Relaxed structures: I4/mcm V5Si3(110) on P-4m2 AlInP2(100) [zincblende (110)]

3 cells of V5Si3(110) on 4 of AlInP2(100), with [1-11] along [011]; the film is strained by −0.8% and −1.3% in the plane and +0.7% along its normal. The learned potential PET-MAD placed the film on the substrate, for up to three pairs of terminations. DFT then relaxed up to 6 Å on each side of the interface, with the rest of the substrate held and the rest of the film rigid, and the same atoms of each slab alone.

The interface (20 Al, 20 In, 40 P, 36 Si and 60 V atoms), relaxed in r2SCAN+rVV10:
176
Lattice="3.9996 5.688 0 -11.9988 5.688 0 0 0 46.08" pbc="T T F"
P -6.004 3.938 7.036
P -2.005 3.937 7.036
P 1.995 3.937 7.036
P -6.004 9.625 7.036
In -8.005 5.266 7.619
In -4.005 5.266 7.619
In -0.006 5.266 7.619
In -8.005 10.954 7.619
Al -1.999 2.82 9.125
Al -9.998 8.508 9.125
Al -5.999 8.508 9.125
Al -1.999 8.508 9.125
P 0 1.528 9.174
P -7.999 7.216 9.174
P -4 7.216 9.174
P 0 7.216 9.174
P -5.998 4.105 11.167
P -1.998 4.105 11.167
P 2.001 4.105 11.167
In -7.997 5.67 11.215
In -3.997 5.67 11.215
In 0.002 5.67 11.215
P -5.998 9.793 11.167
In -7.997 11.358 11.215
P 0 1.55 13.182
Al -5.999 2.844 13.182
Al -2 2.844 13.182
Al 2 2.844 13.182
P -7.999 7.238 13.182
P -4 7.238 13.182
P 0 7.238 13.182
Al -5.999 8.532 13.182
In 0 0 15.182
P -5.999 4.138 15.182
P -2 4.138 15.182
P 2 4.138 15.182
In -7.999 5.688 15.182
In -4 5.688 15.182
In 0 5.688 15.182
P -5.999 9.826 15.182
P 0 1.55 17.182
Al -5.999 2.844 17.182
Al -2 2.844 17.182
Al 2 2.844 17.182
P -7.999 7.238 17.182
P -4 7.238 17.182
P 0 7.238 17.182
Al -5.999 8.532 17.182
In 0 0 19.182
P -5.999 4.138 19.182
P -2 4.138 19.182
P 2 4.138 19.182
In -7.999 5.688 19.182
In -4 5.688 19.182
In 0 5.688 19.182
P -5.999 9.826 19.182
Al 1.993 2.855 21.121
P -8.023 7.259 21.13
Al -2.017 8.473 21.128
Al -1.974 2.876 21.232
P 0.021 7.267 21.153
Al -6.016 8.518 21.203
P 0.013 1.55 21.255
P -4.023 7.178 21.277
P 2.055 4.279 22.977
In -8.06 5.573 22.977
P -6.028 4.115 23.071
In -0.011 5.731 23.155
P -6.064 9.776 23.235
P -1.954 4.12 23.296
In 0.059 0.145 23.414
In -3.994 5.655 23.377
Al -9.88 8.583 24.836
P -7.972 7.014 25.023
Al -2.602 8.662 25.008
P -0.364 7.374 25.071
Al -5.948 9.079 25.537
Al -1.507 3.504 25.598
P -4.165 6.873 25.68
P 0.032 1.42 25.766
V -8.439 5.486 26.849
Si 0.572 5.963 26.797
V -3.741 2.964 26.942
V 3.013 4.976 26.857
V -6.359 6.87 26.897
V -1.924 7.044 26.864
V 0.865 3.446 26.961
Si -6.061 4.3 26.98
Si -8.759 8.089 27.04
V -4.047 8.573 27.553
V -1.564 1.777 27.663
V -4.087 5.515 27.673
V -10.616 6.58 27.755
V -1.348 4.78 27.898
V -6.893 9.365 27.939
Si -9.141 4.861 29.132
Si 3.651 5.512 29.136
V -0.123 7.007 29.091
Si -5.572 7.372 29.131
Si 0.098 2.894 29.152
V -5.45 3.24 29.153
Si -2.998 3.517 29.169
V 1.212 5.146 29.154
V -6.718 5.171 29.159
Si -2.599 6.76 29.158
V -8.061 7.08 29.173
V -9.437 8.961 29.229
V -1.567 1.726 30.499
V -1.309 4.754 30.485
V -4.228 5.52 30.486
V -10.618 6.66 30.491
V -3.965 8.589 30.485
V -6.883 9.352 30.487
Si 0.545 6.114 31.348
Si -6.093 4.207 31.362
V -6.337 6.858 31.449
Si -8.744 7.99 31.385
V -3.693 3.064 31.469
V 0.829 3.445 31.451
V 2.976 4.98 31.466
V -8.497 5.336 31.468
V -1.85 7.251 31.459
Si -0.094 1.364 32.467
Si -1.428 3.259 32.463
Si -10.761 5.155 32.463
Si -2.76 5.156 32.467
Si -4.095 7.051 32.463
Si -5.427 8.947 32.467
V -2.36 1.175 33.474
V -7.161 3.444 33.475
V -5.026 4.966 33.474
V -0.495 5.34 33.475
V -9.827 7.236 33.475
V -7.693 8.758 33.474
Si -4.76 2.308 33.578
Si 1.906 4.204 33.578
Si -7.427 6.1 33.578
V 0.028 2.874 34.442
V -2.885 3.642 34.44
V -9.304 4.77 34.442
V 3.781 5.538 34.44
V -2.638 6.666 34.442
V -5.552 7.434 34.44
Si -1.652 1.671 35.775
V -5.417 3.246 35.804
Si -1.205 4.842 35.776
V 1.249 5.142 35.804
V -6.772 5.162 35.805
Si -4.318 5.463 35.775
Si -10.537 6.738 35.776
V -8.084 7.038 35.804
V -0.106 7.058 35.805
Si -3.871 8.634 35.776
V -9.438 8.954 35.805
Si -6.985 9.255 35.775
V 0.031 2.876 37.103
V -2.89 3.641 37.106
V -9.301 4.772 37.103
V 3.776 5.537 37.106
V -2.635 6.668 37.103
V -5.557 7.433 37.106
V -2.359 1.175 38.053
Si -4.763 2.309 38.109
V -7.163 3.444 38.056
Si 1.903 4.205 38.109
V -5.026 4.967 38.053
V -0.497 5.34 38.056
Si -7.43 6.101 38.109
V -9.83 7.236 38.056
V -7.692 8.759 38.053
Si -0.095 1.364 39.111
Si -1.432 3.256 39.113
Si -10.765 5.152 39.113
Si -2.761 5.156 39.111
Si -4.099 7.048 39.113
Si -5.428 8.948 39.111

The strained slab of I4/mcm V5Si3(110) alone (36 Si and 60 V atoms), relaxed in r2SCAN+rVV10:
96
Lattice="3.9996 5.688 0 -11.9988 5.688 0 0 0 25.6" pbc="T T F"
Si -6.116 4.229 6.661
Si 0.551 6.125 6.661
Si -8.782 8.021 6.662
V -3.735 3.076 6.774
V 0.839 3.489 6.776
V 2.933 4.973 6.774
V -8.494 5.385 6.776
V -6.401 6.869 6.774
V -1.827 7.281 6.776
V -1.621 1.786 7.731
V -1.278 4.776 7.729
V -4.288 5.578 7.731
V -10.611 6.672 7.729
V -3.945 8.568 7.729
V -6.954 9.37 7.731
Si 0.133 2.953 9.001
V -5.474 3.285 8.984
Si -3.033 3.609 9.001
Si -9.199 4.849 9.001
V -6.758 5.173 8.984
V 1.192 5.181 8.984
Si 3.633 5.505 9.001
Si -2.533 6.745 9
V -8.14 7.077 8.984
V -0.092 7.069 8.984
Si -5.699 7.401 9.001
V -9.424 8.965 8.984
V -1.59 1.776 10.318
V -1.308 4.786 10.317
V -4.257 5.568 10.318
V -10.641 6.682 10.317
V -3.975 8.578 10.317
V -6.923 9.36 10.318
Si -6.116 4.229 11.202
Si 0.55 6.125 11.202
Si -8.782 8.021 11.202
V -3.706 3.09 11.32
V 0.808 3.473 11.319
V 2.96 4.986 11.32
V -8.525 5.369 11.319
V -6.373 6.882 11.32
V -1.859 7.265 11.319
Si -0.115 1.386 12.309
Si -1.449 3.282 12.305
Si -10.782 5.178 12.305
Si -2.781 5.178 12.309
Si -4.116 7.073 12.305
Si -5.448 8.97 12.309
V -2.381 1.197 13.316
V -7.182 3.467 13.318
V -5.047 4.989 13.316
V -0.516 5.363 13.318
V -9.848 7.259 13.318
V -7.714 8.781 13.316
Si -4.781 2.33 13.421
Si 1.885 4.226 13.421
Si -7.448 6.122 13.421
V 0.007 2.896 14.284
V -2.906 3.664 14.282
V -9.325 4.792 14.284
V 3.76 5.56 14.282
V -2.659 6.688 14.284
V -5.573 7.456 14.282
Si -1.673 1.694 15.617
V -5.438 3.268 15.647
Si -1.226 4.864 15.619
V -6.793 5.185 15.648
V 1.228 5.164 15.647
Si -4.339 5.486 15.617
Si -10.559 6.76 15.619
V -8.105 7.06 15.647
V -0.127 7.081 15.648
Si -3.892 8.656 15.619
V -9.459 8.977 15.648
Si -7.006 9.278 15.617
V 0.011 2.898 16.946
V -2.911 3.664 16.948
V -9.322 4.794 16.946
V 3.755 5.56 16.948
V -2.656 6.69 16.946
V -5.578 7.456 16.948
V -2.38 1.198 17.896
V -7.184 3.467 17.898
V -5.047 4.989 17.896
V -0.518 5.363 17.898
V -9.851 7.259 17.898
V -7.713 8.781 17.896
Si -4.784 2.332 17.952
Si 1.882 4.228 17.952
Si -7.451 6.124 17.952
Si -0.116 1.387 18.953
Si -1.453 3.279 18.955
Si -10.786 5.175 18.955
Si -2.782 5.179 18.953
Si -4.12 7.071 18.955
Si -5.449 8.971 18.953

The interface (20 Al, 20 In, 40 P, 36 Si and 60 V atoms), relaxed in r2SCAN+rVV10:
176
Lattice="3.9996 5.688 0 -11.9988 5.688 0 0 0 46.08" pbc="T T F"
P -0.003 1.447 6.927
P -8.002 7.135 6.927
P -4.002 7.135 6.927
P -0.003 7.135 6.927
Al -2.002 2.474 7.602
Al -10.001 8.161 7.602
Al -6.002 8.162 7.602
Al -2.002 8.162 7.602
In 0.002 0.021 9.052
In -7.998 5.709 9.052
In -3.998 5.709 9.052
In 0.002 5.709 9.052
P -5.999 4.163 9.22
P -1.999 4.163 9.22
P 2 4.163 9.22
P -5.999 9.851 9.22
P 0.001 1.526 11.139
P -7.998 7.214 11.139
P -3.999 7.214 11.139
P 0.001 7.214 11.139
Al -1.998 2.829 11.197
Al -9.998 8.517 11.197
Al -5.998 8.517 11.197
Al -1.998 8.517 11.197
In 0 0 13.168
P -5.999 4.138 13.168
P -2 4.138 13.168
P 2 4.138 13.168
In -7.999 5.688 13.168
In -4 5.688 13.168
In 0 5.688 13.168
P -5.999 9.826 13.168
P 0 1.55 15.168
Al -5.999 2.844 15.168
Al -2 2.844 15.168
Al 2 2.844 15.168
P -7.999 7.238 15.168
P -4 7.238 15.168
P 0 7.238 15.168
Al -5.999 8.532 15.168
In 0 0 17.168
P -5.999 4.138 17.168
P -2 4.138 17.168
P 2 4.138 17.168
In -7.999 5.688 17.168
In -4 5.688 17.168
In 0 5.688 17.168
P -5.999 9.826 17.168
P 0 1.55 19.168
Al -5.999 2.844 19.168
Al -2 2.844 19.168
Al 2 2.844 19.168
P -7.999 7.238 19.168
P -4 7.238 19.168
P 0 7.238 19.168
Al -5.999 8.532 19.168
P -2.017 4.168 21.102
In -4.012 5.695 21.104
P -5.987 9.841 21.12
In -8.039 11.275 21.096
P -5.985 4.157 21.226
In -7.984 5.693 21.185
In 0.001 5.666 21.184
P 1.958 4.037 21.289
P -3.938 7.421 22.94
Al -2.009 2.762 22.971
P -0.039 1.431 23.084
Al -6.019 8.565 23.109
P -7.946 7.191 23.222
P -0.049 7.24 23.17
Al -5.948 2.977 23.345
Al -10.002 8.405 23.384
In -3.688 5.723 24.727
In 2.822 5.958 24.988
P -1.719 3.673 25.088
P -6.188 9.811 25.105
In -7.553 6.3 25.558
In -0.302 6.551 25.615
P 2 3.529 25.705
P -5.897 3.752 25.777
Si -5.29 8.368 26.847
V -0.166 3.661 26.912
V -7.76 9.572 26.891
V -2.184 2.209 26.983
V -9.668 5.332 27.02
V -5.042 5.796 27.013
V -2.886 7.371 26.964
Si 0.144 0.953 27.129
Si -2.645 4.749 27.059
V 2.067 5.289 27.609
V -7.412 4.196 27.721
V -9.916 7.903 27.722
V -4.48 3.253 27.772
V -0.794 6.006 28.133
V -7.167 7.177 28.067
Si -3.007 1.568 29.221
V -1.902 3.784 29.231
Si 0.6 4.028 29.196
Si -5.726 5.235 29.225
Si -8.863 5.892 29.241
V -4.641 7.513 29.207
Si -2.207 7.926 29.215
Si -8.454 9.167 29.2
V -5.97 9.378 29.155
V -0.579 1.864 29.258
V -11.3 5.633 29.271
V -3.281 5.656 29.287
V -4.468 3.342 30.568
V -7.421 4.116 30.572
V 2.184 5.287 30.562
V -0.729 6.039 30.576
V -7.16 7.127 30.559
V -10.062 7.892 30.556
Si -5.303 8.491 31.414
Si 0.056 0.905 31.453
V -0.183 3.544 31.534
Si -2.596 4.678 31.452
V -5.017 5.817 31.531
V -2.881 7.356 31.539
V -7.701 9.633 31.531
V -2.346 2.031 31.552
V -9.54 5.447 31.552
Si -5.942 3.742 32.545
Si 2.056 3.741 32.541
Si -7.277 5.637 32.541
Si 0.724 5.638 32.545
Si -8.609 7.534 32.545
Si -0.611 7.533 32.541
V 1.124 1.657 33.552
V -3.677 3.926 33.553
V -1.542 5.448 33.552
V 2.989 5.822 33.553
V -6.343 7.718 33.553
V -4.209 9.24 33.552
Si -1.276 2.79 33.656
Si -3.943 6.582 33.656
Si -6.609 10.374 33.656
V 0.599 4.124 34.517
V -5.82 5.252 34.519
V -8.734 6.02 34.517
V 0.846 7.148 34.519
V -2.068 7.916 34.517
V -8.487 9.044 34.519
V -0.622 1.853 35.883
Si -4.387 3.428 35.854
V -1.933 3.728 35.882
Si -7.5 4.049 35.853
Si 2.279 5.324 35.854
V -11.266 5.624 35.882
V -3.288 5.645 35.883
Si -0.834 5.945 35.853
Si -7.053 7.22 35.854
V -4.6 7.52 35.882
Si -10.167 7.841 35.853
V -5.954 9.437 35.883
V 0.594 4.123 37.183
V -5.817 5.254 37.181
V -8.739 6.019 37.183
V 0.849 7.15 37.181
V -2.072 7.915 37.183
V -8.483 9.046 37.181
V 1.125 1.657 38.131
V -3.679 3.926 38.134
V -1.542 5.449 38.131
V 2.987 5.822 38.134
V -6.346 7.718 38.134
V -4.208 9.241 38.131
Si -1.279 2.791 38.187
Si -3.946 6.583 38.187
Si -6.612 10.375 38.187
Si -5.943 3.743 39.189
Si 2.052 3.738 39.191
Si -7.281 5.634 39.191
Si 0.723 5.639 39.189
Si -8.61 7.534 39.189
Si -0.615 7.53 39.191

The interface (20 Al, 20 In, 40 P, 36 Si and 60 V atoms), relaxed in r2SCAN+rVV10:
176
Lattice="3.9996 5.688 0 -11.9988 5.688 0 0 0 46.08" pbc="T T F"
P -6.004 3.938 6.815
P -2.005 3.937 6.815
P 1.995 3.937 6.815
P -6.004 9.625 6.815
In -8.005 5.266 7.397
In -4.005 5.266 7.397
In -0.006 5.266 7.397
In -8.005 10.954 7.397
Al -1.999 2.82 8.904
Al -9.998 8.508 8.904
Al -5.999 8.508 8.904
Al -1.999 8.508 8.904
P 0 1.528 8.953
P -7.999 7.216 8.953
P -4 7.216 8.953
P 0 7.216 8.953
P -5.998 4.105 10.946
P -1.998 4.105 10.946
P 2.001 4.105 10.946
P -5.998 9.793 10.946
In -7.997 5.67 10.993
In -3.997 5.67 10.993
In 0.002 5.67 10.993
In -7.997 11.358 10.993
P 0 1.55 12.961
Al -5.999 2.844 12.961
Al -2 2.844 12.961
Al 2 2.844 12.961
P -7.999 7.238 12.961
P -4 7.238 12.961
P 0 7.238 12.961
Al -5.999 8.532 12.961
In 0 0 14.961
P -5.999 4.138 14.961
P -2 4.138 14.961
P 2 4.138 14.961
In -7.999 5.688 14.961
In -4 5.688 14.961
In 0 5.688 14.961
P -5.999 9.826 14.961
P 0 1.55 16.961
Al -5.999 2.844 16.961
Al -2 2.844 16.961
Al 2 2.844 16.961
P -7.999 7.238 16.961
P -4 7.238 16.961
P 0 7.238 16.961
Al -5.999 8.532 16.961
In 0 0 18.961
P -5.999 4.138 18.961
P -2 4.138 18.961
P 2 4.138 18.961
In -7.999 5.688 18.961
In -4 5.688 18.961
In 0 5.688 18.961
P -5.999 9.826 18.961
P -7.977 7.225 20.95
P -0.032 7.294 20.934
Al -9.961 8.522 20.898
Al -5.987 8.508 20.939
P 0.059 1.487 21.041
Al -1.953 2.785 20.953
Al -6.043 2.93 21.017
P -3.979 7.228 20.982
P 1.991 4.211 22.818
In -0.072 5.656 22.845
In -4.011 5.585 22.91
P -1.994 4.061 22.966
P -6.199 4.309 23.029
P -5.906 9.718 22.973
In -7.916 11.286 23.104
In -8.235 6.047 23.234
Al -9.717 8.155 24.369
P -0.136 7.423 24.694
Al -5.393 8.584 24.982
P 0.116 1.697 25.06
Al -2.042 2.937 25.076
Al -6.089 3.084 25.113
P -3.546 6.866 25.106
P -7.098 7.05 26.178
Si -8.5 9.146 26.207
Si -5.784 5.194 26.277
Si 0.978 6.501 26.323
V -1.503 6.845 26.984
V 1.235 2.957 27.114
V -8.192 4.916 27.143
V -3.573 5.392 27.137
V -0.915 1.504 27.204
Si -1.223 4.211 27.196
Si -10.572 5.976 27.219
Si -3.971 7.991 27.277
V -6.309 9.107 27.289
V -3.093 2.805 28.047
V -8.667 7.346 28.038
V -6.015 3.532 28.051
V -5.784 6.632 28.232
V -8.504 10.444 28.219
V 0.708 5.325 28.276
V -0.564 3.2 29.441
Si -4.329 4.744 29.411
V -1.89 5.074 29.437
V -3.245 6.992 29.448
Si -0.79 7.285 29.365
Si -1.694 1.032 29.477
V 0.768 1.26 29.474
Si 1.904 3.402 29.455
V -9.919 5.087 29.49
Si -7.468 5.367 29.451
Si -7.07 8.57 29.508
V -4.593 8.864 29.511
V -3.124 2.789 30.761
V -6.025 3.563 30.784
V 0.63 5.467 30.784
V -5.771 6.581 30.799
V -8.71 7.335 30.823
V -8.454 10.388 30.796
Si -1.243 4.13 31.657
Si -10.586 6.025 31.692
V -1.488 6.79 31.738
Si -3.891 7.908 31.68
V -0.985 1.495 31.778
V 1.172 2.976 31.776
V -8.163 4.881 31.773
V -3.643 5.264 31.751
V -6.309 9.064 31.788
Si -4.57 3.182 32.775
Si -5.904 5.078 32.77
Si 2.096 5.078 32.775
Si -7.236 6.974 32.775
Si 0.762 6.974 32.77
Si -8.57 8.87 32.77
V -2.304 3.367 33.783
V -0.17 4.889 33.781
V -9.502 6.785 33.781
V -4.97 7.159 33.783
V -2.836 8.681 33.781
V -7.637 10.951 33.783
Si 0.096 2.231 33.892
Si -2.571 6.023 33.892
Si -5.237 9.815 33.892
V -1.794 0.906 34.757
V 1.984 3.558 34.756
V -4.46 4.698 34.757
V -7.348 5.455 34.756
V -0.682 7.35 34.756
V -7.127 8.49 34.757
V 0.762 1.303 36.124
Si -3.026 2.912 36.082
V -0.572 3.156 36.126
Si -6.115 3.446 36.081
V -9.904 5.052 36.126
V -1.904 5.095 36.124
Si 0.551 5.342 36.081
Si -5.693 6.704 36.082
V -3.238 6.948 36.126
Si -8.782 7.238 36.081
V -4.57 8.887 36.124
Si -8.359 10.496 36.082
V -1.812 0.947 37.372
V 2.001 3.515 37.37
V -4.478 4.739 37.372
V -7.332 5.411 37.37
V -0.666 7.307 37.37
V -7.145 8.531 37.372
Si 0.096 2.23 38.412
V -2.32 3.357 38.362
V -0.146 4.898 38.364
Si -2.57 6.022 38.412
V -9.478 6.794 38.364
V -4.987 7.149 38.362
V -2.812 8.69 38.364
Si -5.237 9.814 38.412
V -7.653 10.941 38.362
Si -4.565 3.175 39.293
Si 2.101 5.071 39.293
Si -7.231 6.967 39.293

The strained slab of I4/mcm V5Si3(110) alone (36 Si and 60 V atoms), relaxed in r2SCAN+rVV10:
96
Lattice="3.9996 5.688 0 -11.9988 5.688 0 0 0 26.88" pbc="T T F"
Si -5.887 5.088 6.91
Si 0.779 6.984 6.91
Si -8.553 8.881 6.91
V -0.965 1.471 7.844
V 1.19 3.024 7.843
Si -1.222 4.143 7.795
V -8.143 4.92 7.843
V -3.631 5.263 7.844
Si -10.554 6.039 7.795
V -1.477 6.816 7.843
Si -3.888 7.935 7.795
V -6.298 9.054 7.844
V -3.122 2.867 8.81
V -5.988 3.521 8.812
V 0.679 5.417 8.812
V -5.788 6.659 8.811
V -8.654 7.313 8.812
V -8.455 10.451 8.81
Si -1.684 1.017 10.117
V 0.777 1.288 10.116
V -0.554 3.205 10.116
Si 1.907 3.475 10.117
Si -4.35 4.809 10.117
V -9.887 5.1 10.116
V -1.89 5.08 10.116
Si -7.425 5.372 10.117
V -3.22 6.997 10.116
Si -0.759 7.268 10.117
Si -7.017 8.601 10.117
V -4.556 8.872 10.116
V -3.096 2.808 11.452
V -6.014 3.581 11.452
V 0.652 5.477 11.452
V -5.762 6.6 11.452
V -8.68 7.373 11.452
V -8.429 10.392 11.452
Si -1.222 4.143 12.327
Si -10.555 6.039 12.328
Si -3.889 7.935 12.327
V -0.965 1.493 12.433
V 1.188 3 12.434
V -8.145 4.896 12.434
V -3.631 5.285 12.433
V -1.479 6.792 12.434
V -6.297 9.077 12.433
Si -4.554 3.196 13.433
Si -5.888 5.091 13.429
Si 2.112 5.092 13.433
Si -7.22 6.988 13.433
Si 0.778 6.987 13.429
Si -8.555 8.883 13.429
V -2.288 3.38 14.441
V -0.154 4.903 14.44
V -9.486 6.799 14.44
V -4.955 7.172 14.441
V -2.82 8.695 14.44
V -7.621 10.964 14.441
Si 0.112 2.244 14.55
Si -2.555 6.036 14.55
Si -5.221 9.828 14.55
V -1.778 0.92 15.416
V 2 3.572 15.415
V -4.444 4.712 15.416
V -7.332 5.468 15.415
V -0.666 7.364 15.415
V -7.111 8.504 15.416
Si -3.011 2.925 16.74
Si -6.099 3.459 16.739
Si 0.567 5.355 16.739
Si -5.677 6.717 16.74
Si -8.766 7.252 16.739
Si -8.343 10.509 16.74
V 0.778 1.316 16.782
V -0.556 3.17 16.785
V -9.888 5.066 16.785
V -1.888 5.108 16.782
V -3.222 6.962 16.785
V -4.555 8.9 16.782
V -1.796 0.961 18.031
V 2.016 3.529 18.029
V -4.463 4.753 18.031
V -7.316 5.425 18.029
V -0.65 7.321 18.029
V -7.129 8.544 18.031
V -2.304 3.37 19.02
V -0.13 4.911 19.022
V -9.462 6.807 19.022
V -4.971 7.162 19.02
V -2.796 8.703 19.022
V -7.637 10.954 19.02
Si 0.112 2.243 19.071
Si -2.555 6.035 19.071
Si -5.221 9.827 19.071
Si -4.549 3.188 19.951
Si 2.117 5.084 19.951
Si -7.215 6.98 19.951
